Hexagonal Ti4Ga3 from first principles

This crystal was derived from Ti4In3 (P6/mmm; itself a constructed crystal) by replacing In by Ga.

Method
r2SCAN: meta-GGA DFT (our DFT code), gave the structure
HSE06: hybrid DFT (our DFT code), relaxed for itself

Computing times, on virtual CPUs of a shared AMD EPYC server
Method | k-points | One run
r2SCAN (our DFT code) | 8×8×7 | 28 s on 1 CPU
SCAN+rVV10 (VASP) | 8×8×7 | not given
r2SCAN+D3(BJ) (our DFT code) | 8×8×7 | 18 s on 1 CPU
HSE06 (our DFT code) | 7×7×6 | 40 s on 4 CPUs
One run is the wall time to compute the 7-atom cell from scratch, at fixed geometry with those k-points, plus any analysis of its bands, orbitals and charges, which differs between methods.

The resistivity is only the part that phonons cause in a perfect, ordered crystal, by the Boltzmann equation with harmonic phonons and no thermal expansion. In tests, half of 74 compounds measured 1.1 to 2 times r2SCAN's value, or 1.2 to 2.1 times PBEsol's, in part from their defects. A quarter measured more, carbides often several times as much, and a few about a third less than was computed. The mean over directions is the inverse of the mean conductivity, and is near a polycrystal's value. HSE06 tends to make a metal's bands too wide and its moments too large, so a GGA is often nearer to measurement.

Structure
The crystal is hexagonal (P6/mmm). Its primitive cell in JSON:
{"lattice_angstrom": [[5.0915, 0.0, 0.0], [-2.5457, 4.4093, 0.0], [0.0, 0.0, 4.8538]], "species": ["Ti", "Ti", "Ti", "Ti", "Ga", "Ga", "Ga"], "fractional": [[0.3333, 0.6667, 0.0], [0.6667, 0.3333, 0.0], [0.0, 0.0, 0.233], [0.0, 0.0, 0.767], [0.5, 0.0, 0.5], [0.5, 0.5, 0.5], [0.0, 0.5, 0.5]]}

Properties
Property | Method and value
Formation energy (eV/atom) | r2SCAN gives −0.496, HSE06 gives −0.473
Volume per atom (Å³) | r2SCAN gives 15.57, HSE06 gives 15.58
Resistivity from phonons at 300 K (mean over directions), in μΩ cm | r2SCAN gives 17.0

It has no band gap in r2SCAN, and the states at the Fermi level are mainly Ti d. It has none in HSE06 either.

Stability
At 0 K, r2SCAN finds no imaginary vibration in a supercell of 56 atoms.